Relaxed surfaces of LaRu2Al10 (Cmcm)

Miller indices refer to the conventional cell with roughly a = 9.1 Å, b = 10.3 Å, c = 9.2 Å. A slab's termination, or an adsorbate's site, needn't be the most stable one. Unless it was free, the lattice is the bulk crystal's, which may come from another functional.

A (001) slab (40 Al, 4 La and 8 Ru atoms), relaxed in r2SCAN with the first 26 atoms held:
52
Lattice="6.872 0 0 -0.8378 6.8207 0 0 0 32.6231" pbc="T T F"
Al 0.427 5.702 12.405
Al 3.956 2.58 12.86
Ru 3.436 0 13.34
Al 1.385 1.565 13.34
Ru -0.419 3.41 13.34
Al 4.649 5.255 13.34
Al 2.078 4.241 13.82
Al 5.607 1.119 14.274
Al 3.125 1.513 15.632
Al 0.596 2.782 15.632
Al 4.913 3.534 15.632
Al 3.346 5.89 15.632
La 0.099 5.992 15.632
Al 5.607 1.119 16.991
Al 2.078 4.241 17.445
Ru 3.436 0 17.925
Al 1.385 1.565 17.925
Ru -0.419 3.41 17.925
Al 4.649 5.255 17.925
Al 3.956 2.58 18.405
Al 0.427 5.702 18.86
La 5.935 0.829 20.218
Al 2.689 0.931 20.218
Al 1.121 3.287 20.218
Al 5.438 4.039 20.218
Al 2.909 5.308 20.218
Al 5.715 1.023 8.037
Al 2.014 4.298 8.445
Al 1.481 1.615 8.619
Al 4.611 5.154 8.619
Ru -0.404 3.333 8.883
Ru 2.677 6.815 8.883
Al 3.983 2.556 9.107
Al 0.298 5.816 9.464
Al 2.65 0.9 11.031
Al 1.127 3.251 11.03
Al 5.464 4.081 11.031
Al 2.944 5.306 11.03
La 5.947 0.818 11.106
Al 0.439 5.691 21.61
Al 3.99 2.55 22.083
Al 1.352 1.539 22.537
Ru -0.407 3.407 22.462
Al 4.672 5.291 22.537
Ru 2.603 6.81 22.462
Al 2.085 4.235 23.066
Al 5.652 1.079 23.527
Al 3.131 1.531 24.684
Al 4.896 3.527 24.684
Al 0.589 2.737 24.903
Al 3.389 5.902 24.903
La 0.107 5.985 24.919

A (100) slab (60 Al, 6 La and 12 Ru atoms), relaxed in r2SCAN with the first 26 atoms held:
78
Lattice="9.1707 0 0 0 10.2938 0 0 0 27.9511" pbc="T T F"
Al 5.065 1.253 12.373
Al 8.691 1.253 12.373
Al 0.934 3.458 12.373
Al 3.651 3.458 12.373
La 6.878 3.896 12.373
La 2.293 6.398 12.373
Al 5.52 6.835 12.373
Al 8.236 6.835 12.373
Al 0.48 9.04 12.373
Al 4.105 9.04 12.373
Al 2.293 1.338 13.723
Al 6.878 8.956 13.723
Al 6.878 1.397 14.448
Al 2.293 8.897 14.448
Al 0 5.147 14.463
Al 4.585 5.147 14.463
Ru 0 2.573 14.65
Ru 4.585 2.573 14.65
Ru 0 7.72 14.65
Ru 4.585 7.72 14.65
Al 0 0 14.837
Al 4.585 0 14.837
Al 2.293 3.75 14.852
Al 6.878 6.544 14.852
Al 6.878 3.809 15.578
Al 2.293 6.485 15.578
La 2.293 1.231 7.75
La 6.878 9.063 7.75
Al 5.526 1.801 7.778
Al 8.23 1.801 7.778
Al 0.619 3.965 7.815
Al 3.966 3.965 7.815
Al 5.204 6.329 7.815
Al 8.552 6.329 7.815
Al 0.941 8.493 7.778
Al 3.644 8.493 7.778
Al 6.878 3.848 9.104
Al 2.293 6.446 9.104
Al 0 0 9.811
Al 4.585 0 9.811
Al 2.293 3.735 9.917
Al 6.878 6.558 9.917
Ru 0.016 2.565 10.148
Ru 4.569 2.565 10.148
Ru 4.602 7.728 10.148
Ru 9.154 7.728 10.148
Al 6.878 1.425 10.256
Al 0 5.147 10.271
Al 4.585 5.147 10.271
Al 2.293 8.869 10.256
Al 2.293 1.318 10.997
Al 6.878 8.976 10.997
La 2.293 1.24 16.855
Al 0.456 3.882 16.921
Al 4.13 3.882 16.921
Al 5.041 6.411 16.921
Al 8.715 6.411 16.921
La 6.878 9.054 16.855
Al 5.519 1.665 16.962
Al 8.237 1.665 16.962
Al 0.933 8.629 16.962
Al 3.652 8.629 16.962
Al 6.878 3.802 18.457
Al 2.293 6.491 18.457
Al 2.293 3.796 19
Al 6.878 6.498 19
Ru 0.062 2.558 19.083
Ru 4.524 2.558 19.083
Ru 4.647 7.736 19.083
Ru 9.109 7.736 19.083
Al 0 0 19.226
Al 4.585 0 19.226
Al 0 5.147 19.388
Al 4.585 5.147 19.388
Al 6.878 1.46 19.545
Al 2.293 8.834 19.545
Al 2.293 1.424 19.944
Al 6.878 8.87 19.944

A (010) slab (40 Al, 4 La and 8 Ru atoms), relaxed in r2SCAN:
52
Lattice="9.1068 0 0 0 9.1707 0 0 0 25.9338" pbc="T T F"
Al 2.149 0.229 7.981
Al 6.958 0.229 7.981
La 0 2.297 8.972
Al 4.553 8.561 8.98
Al 3.209 2.399 9.076
Al 5.898 2.399 9.076
Al 4.553 5.1 9.183
Al 2.462 6.827 9.238
Al 6.644 6.827 9.238
Al 0 8.262 9.304
Al 0 5.584 9.466
Ru 2.273 4.571 10.363
Ru 6.833 4.571 10.363
Ru 2.286 9.065 10.543
Ru 6.821 9.065 10.543
Al 4.553 0.901 11.16
Al 4.553 3.623 11.286
Al 2.065 2.244 11.502
Al 7.042 2.244 11.502
Al 0 4.134 11.633
Al 0 0.371 11.683
Al 1.348 6.858 11.653
Al 7.759 6.858 11.653
La 4.553 6.885 11.779
Al 2.446 4.559 12.897
Al 6.661 4.559 12.897
Al 2.446 9.145 13.037
Al 6.661 9.145 13.037
La 4.553 2.3 14.155
Al 1.348 2.273 14.281
Al 7.759 2.273 14.281
Al 0 4.956 14.25
Al 0 8.719 14.301
Al 2.065 6.829 14.432
Al 7.042 6.829 14.432
Al 4.553 8.208 14.648
Al 4.553 5.486 14.774
Ru 2.286 4.479 15.391
Ru 6.821 4.479 15.391
Ru 2.273 9.156 15.571
Ru 6.833 9.156 15.571
Al 0 0.999 16.468
Al 0 3.676 16.63
Al 2.462 2.241 16.696
Al 6.644 2.241 16.696
Al 4.553 0.514 16.75
Al 3.209 6.984 16.858
Al 5.898 6.984 16.858
Al 4.553 3.976 16.954
La 0 6.882 16.961
Al 2.149 4.814 17.953
Al 6.958 4.814 17.953

A (021) slab (60 Al, 6 La and 12 Ru atoms), relaxed in r2SCAN with the first 29 atoms held:
78
Lattice="9.1068 0 0 -4.5534 10.5163 0 0 0 29.1633" pbc="T T F"
Al 0 1.641 12.21
Al 0 6.323 12.308
Al 4.553 1.032 12.367
Al 4.553 6.506 12.91
Al 2.479 2.683 13.129
Al 6.628 2.683 13.129
Al 2.09 0 13.225
Al 7.017 0 13.225
Ru -2.277 5.258 13.225
Ru 2.277 5.258 13.225
Al -2.074 7.833 13.321
Al 2.074 7.833 13.321
Al 0 4.01 13.539
Al 4.553 4.193 14.141
Al 0 9.484 14.083
Al 4.553 8.875 14.24
La 0 1.387 15.438
Al 3.204 6.653 15.424
Al 5.903 6.653 15.424
Al 3.204 1.344 15.514
Al 5.903 1.344 15.514
Al 2.09 3.999 15.469
Al 7.017 3.999 15.469
La 0 6.61 15.5
Ru -2.277 9.257 15.469
Ru 2.277 9.257 15.469
Al 0 9.639 16.698
Al 4.553 3.804 16.797
Al 4.553 9.029 16.855
Al 4.553 8.881 8.058
Al 0 9.009 8.502
Al 2.284 5.238 8.554
Al 6.822 5.238 8.554
Al 2.382 2.615 8.812
Al 6.725 2.615 8.812
Al -2.432 10.306 8.813
Al 2.432 10.306 8.813
Ru -2.274 7.785 8.896
Ru 2.274 7.785 8.896
Al 4.553 6.532 8.991
Al 0 1.427 9.525
Al 0 6.615 9.511
Al 4.553 0.95 9.65
La 4.553 3.931 10.895
Ru 2.258 1.258 11.024
Ru 6.849 1.258 11.024
Al -1.343 3.917 11.027
Al 1.343 3.917 11.027
Al -2.459 6.507 10.989
Al 2.459 6.507 10.989
Al -1.36 9.198 10.966
Al 1.36 9.198 10.966
La 4.553 9.155 11.102
Al 0 3.97 17.376
Al 2.104 0.174 17.629
Al 7.002 0.174 17.629
Ru 2.26 2.726 17.65
Ru 6.847 2.726 17.65
Al -2.071 7.971 17.684
Al 2.071 7.971 17.684
Al 2.445 5.274 17.834
Al 6.662 5.274 17.834
Al 4.553 1.489 18.101
Al 4.553 6.819 18.397
Al 0 6.399 18.592
Al 0 1.71 18.718
Al -1.342 4.088 19.921
Al 1.342 4.088 19.921
Ru -2.277 6.742 19.882
Ru 2.277 6.742 19.882
Al -3.211 9.24 19.896
Al 3.211 9.24 19.896
Al 2.427 1.451 20.028
Al 6.68 1.451 20.028
La 0 9.346 20.043
La 4.553 4.013 20.098
Al 4.553 7.133 20.987
Al 0 6.25 21.099
